Relaxed surfaces of La3Lu5Pd4 (P4/mmm)

Miller indices refer to the conventional cell with roughly a = 3.5 Å, c = 24.9 Å. A slab's termination, or an adsorbate's site, needn't be the most stable one. Unless it was free, the lattice is the bulk crystal's, which may come from another functional.

A (001) slab (3 La, 5 Lu and 4 Pd atoms), relaxed in r2SCAN with the first 8 atoms held:
12
Lattice="3.4596 0 0 0 3.4596 0 0 0 37.5867" pbc="T T F"
Lu 0 0 13.52
Pd 1.73 1.73 15.123
Lu 0 0 16.849
Pd 1.73 1.73 18.529
Lu 0 0 20.226
Pd 1.73 1.73 21.922
Lu 0 0 23.602
Pd 1.73 1.73 25.329
La 0 0 8.032
La 1.73 1.73 10.693
Lu 0 0 26.957
La 1.73 1.73 29.656

A (001) slab (3 La, 5 Lu and 4 Pd atoms), relaxed in r2SCAN with the first 7 atoms held:
12
Lattice="3.4596 0 0 0 3.4596 0 0 0 37.6164" pbc="T T F"
Pd 1.73 1.73 12.829
Lu 0 0 14.525
Pd 1.73 1.73 16.222
Lu 0 0 17.902
Pd 1.73 1.73 19.629
Lu 0 0 21.231
La 1.73 1.73 24.066
Lu 0 0 7.844
Pd 1.73 1.73 9.312
Lu 0 0 11.149
La 0 0 26.937
La 1.73 1.73 29.588

A (110) slab (15 La, 25 Lu and 20 Pd atoms), relaxed in r2SCAN:
60
Lattice="4.8926 0 0 0 24.8117 0 0 0 25.4253" pbc="T T F"
La 2.446 12.406 7.666
La 0 9.482 7.808
La 0 15.329 7.808
Lu 2.446 0 7.921
Lu 2.446 3.378 7.906
Lu 2.446 6.686 7.858
Lu 2.446 18.126 7.858
Lu 2.446 21.434 7.906
Pd 0 1.699 8.137
Pd 0 5.101 8.071
Pd 0 19.711 8.071
Pd 0 23.113 8.137
La 2.446 9.55 9.967
La 2.446 15.262 9.967
Pd 2.446 5.143 10.245
Pd 2.446 19.669 10.245
Lu 0 0 10.339
Pd 2.446 1.716 10.256
Lu 0 3.43 10.331
Lu 0 6.805 10.257
La 0 12.406 10.336
Lu 0 18.007 10.257
Lu 0 21.382 10.331
Pd 2.446 23.096 10.256
Lu 2.446 0 12.713
Pd 0 1.728 12.713
Lu 2.446 3.408 12.713
Pd 0 5.217 12.713
Lu 2.446 6.758 12.713
La 0 9.617 12.713
La 2.446 12.406 12.713
La 0 15.195 12.713
Lu 2.446 18.053 12.713
Pd 0 19.595 12.713
Lu 2.446 21.404 12.713
Pd 0 23.083 12.713
Lu 0 0 15.087
Lu 0 3.43 15.095
La 0 12.406 15.089
Lu 0 21.382 15.095
Pd 2.446 1.716 15.17
Pd 2.446 5.143 15.18
Lu 0 6.805 15.168
Lu 0 18.007 15.168
Pd 2.446 19.669 15.18
Pd 2.446 23.096 15.17
La 2.446 9.55 15.458
La 2.446 15.262 15.458
Pd 0 1.699 17.288
Pd 0 23.113 17.288
Pd 0 5.101 17.354
Pd 0 19.711 17.354
Lu 2.446 0 17.505
Lu 2.446 3.378 17.519
Lu 2.446 21.434 17.519
Lu 2.446 6.686 17.567
La 0 9.482 17.618
La 0 15.329 17.618
Lu 2.446 18.126 17.567
La 2.446 12.406 17.759
